Relaxed surfaces of PdCu2Be3 (P-3m1)

Miller indices refer to the conventional cell with roughly a = 3.8 Å, c = 4.7 Å. A slab's termination, or an adsorbate's site, needn't be the most stable one. Unless it was free, the lattice is the bulk crystal's, which may come from another functional.

A (10-12) slab (18 Be, 12 Cu and 6 Pd atoms), relaxed in r2SCAN:
36
Lattice="3.8504 0 0 0 8.1913 0 0 0 24.0325" pbc="T T F"
Be 1.925 1.396 7.226
Pd 0 2.767 7.179
Be 1.925 6.821 7.248
Cu 0 8.184 7.217
Be 1.925 4.183 7.26
Cu 0 5.532 7.265
Pd 1.925 0.049 9.149
Be 0 1.457 9.076
Be 0 4.113 9.062
Cu 1.925 5.486 9.137
Be 0 6.862 9.052
Cu 1.925 2.793 9.171
Cu 0 0.08 11.032
Cu 0 2.775 11.01
Pd 0 5.526 10.996
Be 1.925 1.431 11.092
Be 1.925 4.121 11.072
Be 1.925 6.924 11.133
Be 0 1.407 12.899
Be 0 6.9 12.94
Cu 1.925 0.06 13
Pd 1.925 2.805 13.036
Be 0 4.21 12.961
Cu 1.925 5.556 13.022
Pd 0 0.091 14.883
Cu 0 2.845 14.896
Cu 0 5.538 14.861
Be 1.925 1.469 14.98
Be 1.925 4.218 14.971
Be 1.925 6.874 14.957
Cu 1.925 0.146 16.815
Be 0 1.51 16.784
Cu 1.925 2.799 16.767
Be 0 4.148 16.773
Be 0 6.935 16.806
Pd 1.925 5.564 16.854

A (11-20) slab (18 Be, 12 Cu and 6 Pd atoms), relaxed in r2SCAN:
36
Lattice="4.756 0 0 0 6.6691 0 0 0 23.906" pbc="T T F"
Pd 0 0 7.138
Be 2.378 0 7.203
Be 0.823 2.209 7.203
Cu 3.127 2.243 7.197
Cu 1.629 4.426 7.197
Be 3.933 4.46 7.203
Be 3.962 1.09 8.988
Be 2.378 3.335 9.046
Be 0.794 5.58 8.988
Cu 1.637 1.112 9.116
Pd 0 3.335 9.09
Cu 3.12 5.557 9.116
Pd 0 0 10.953
Be 0.842 2.226 11.032
Cu 3.164 2.214 10.95
Be 3.914 4.443 11.032
Cu 1.592 4.455 10.95
Be 2.378 0 11.067
Be 2.378 3.335 12.839
Be 3.914 1.109 12.874
Be 0.842 5.561 12.874
Cu 1.592 1.121 12.956
Pd 0 3.335 12.953
Cu 3.164 5.549 12.956
Pd 0 0 14.816
Cu 3.12 2.222 14.79
Cu 1.637 4.447 14.79
Be 2.378 0 14.86
Be 0.794 2.245 14.919
Be 3.962 4.424 14.919
Cu 1.629 1.091 16.71
Be 3.933 1.126 16.703
Be 2.378 3.335 16.703
Be 0.823 5.543 16.703
Cu 3.127 5.578 16.71
Pd 0 3.335 16.768

A (10-10) slab (15 Be, 10 Cu and 5 Pd atoms), relaxed in r2SCAN:
30
Lattice="3.8504 0 0 0 4.756 0 0 0 29.8413" pbc="T T F"
Be 0 0.836 7.345
Cu 0 3.184 7.331
Be 1.925 2.302 8.154
Pd 1.925 4.716 8.181
Cu 0 1.646 9.417
Be 0 3.994 9.427
Be 1.925 0.772 10.417
Cu 1.925 3.109 10.449
Pd 0 0.007 11.604
Be 0 2.394 11.619
Cu 1.925 1.589 12.688
Be 1.925 3.891 12.688
Be 0 0.853 13.823
Cu 0 3.154 13.815
Pd 1.925 0 14.921
Be 1.925 2.378 14.921
Cu 0 1.602 16.027
Be 0 3.903 16.018
Be 1.925 0.865 17.153
Cu 1.925 3.167 17.153
Be 0 2.362 18.222
Pd 0 4.749 18.238
Cu 1.925 1.647 19.392
Be 1.925 3.984 19.424
Be 0 0.762 20.414
Cu 0 3.11 20.424
Pd 1.925 0.04 21.66
Be 1.925 2.454 21.687
Cu 0 1.572 22.51
Be 0 3.92 22.496

A (10-11) slab (30 Be, 20 Cu and 10 Pd atoms), relaxed in r2SCAN:
60
Lattice="3.8504 0 0 0 11.6171 0 0 0 27.9317" pbc="T T F"
Be 0 1.872 7.416
Cu 1.925 0.635 7.772
Cu 0 6.469 7.879
Be 1.925 5.165 8.149
Be 0 11.05 8.109
Pd 0 3.918 8.536
Pd 1.925 9.709 8.512
Be 1.925 2.655 8.665
Be 0 8.49 8.941
Cu 1.925 7.149 9.339
Cu 0 1.317 9.492
Be 1.925 11.566 9.903
Be 0 5.812 9.971
Cu 1.925 4.571 10.381
Cu 0 10.391 10.38
Be 0 3.345 10.821
Be 1.925 9.124 10.781
Pd 1.925 1.988 11.151
Pd 0 7.792 11.197
Be 1.925 6.479 11.645
Be 0 0.66 11.716
Cu 1.925 10.997 12.146
Cu 0 5.192 12.173
Be 1.925 3.894 12.62
Be 0 9.719 12.626
Cu 0 2.643 13.036
Cu 1.925 8.453 13.035
Be 1.925 1.413 13.503
Be 0 7.236 13.515
Pd 0 0.066 13.966
Pd 1.925 5.874 13.966
Be 0 4.513 14.417
Be 1.925 10.336 14.428
Cu 1.925 3.295 14.896
Cu 0 9.105 14.896
Be 0 2.029 15.306
Be 1.925 7.855 15.312
Cu 1.925 0.752 15.786
Cu 0 6.556 15.759
Be 0 11.089 16.215
Be 1.925 5.269 16.286
Pd 0 3.956 16.735
Pd 1.925 9.76 16.781
Be 0 8.404 17.111
Be 1.925 2.625 17.151
Cu 0 1.357 17.552
Cu 1.925 7.177 17.551
Be 1.925 0.182 18.029
Be 0 5.936 17.961
Cu 0 10.431 18.44
Cu 1.925 4.599 18.593
Be 0 3.259 18.991
Be 1.925 9.093 19.266
Pd 1.925 2.039 19.419
Pd 0 7.831 19.396
Be 0 0.698 19.823
Be 1.925 6.583 19.783
Cu 0 5.279 20.053
Cu 1.925 11.113 20.159
Be 0 9.876 20.516

A (10-13) slab (24 Be, 16 Cu and 8 Pd atoms), relaxed in r2SCAN with the first 18 atoms held:
48
Lattice="3.8504 0 0 1.9252 11.0767 0 0 0 25.5168" pbc="T T F"
Be 1.925 8.744 10.661
Pd 3.85 10.107 10.939
Be 3.85 0.394 11.218
Cu 1.925 1.728 11.435
Be 3.85 3.063 11.655
Cu 1.925 4.399 11.875
Be 3.85 5.733 12.093
Pd 1.925 7.096 12.371
Be 3.85 8.459 12.65
Cu 1.925 9.793 12.867
Be 1.925 0.052 13.087
Cu 3.85 1.387 13.307
Be 1.925 2.721 13.525
Pd 3.85 4.084 13.803
Be 1.925 5.447 14.082
Cu 3.85 6.781 14.299
Be 1.925 8.117 14.519
Cu 3.85 9.452 14.739
Cu 3.849 10.913 7.352
Be 3.849 1.105 7.454
Cu 1.923 2.367 7.664
Be 3.848 3.699 7.849
Pd 1.923 5.045 8.096
Be 3.847 6.403 8.394
Cu 1.922 7.724 8.631
Be 3.848 9.026 8.801
Cu 1.924 10.337 8.925
Be 1.923 0.698 9.307
Pd 3.848 2.037 9.559
Be 1.922 3.428 9.762
Cu 3.848 4.728 10.026
Be 1.924 6.053 10.196
Cu 3.85 7.403 10.45
Be 1.926 10.779 14.959
Pd 1.926 1.064 15.218
Be 3.851 2.422 15.477
Cu 1.926 3.766 15.696
Be 3.852 5.091 15.935
Cu 1.927 6.438 16.1
Be 3.852 7.804 16.525
Pd 1.926 9.169 16.703
Be 3.851 10.5 16.919
Cu 3.852 0.793 17.095
Be 1.927 2.13 17.339
Cu 3.853 3.361 17.502
Be 1.928 4.676 17.78
Pd 3.852 6.015 18.016
Be 1.927 7.334 18.088
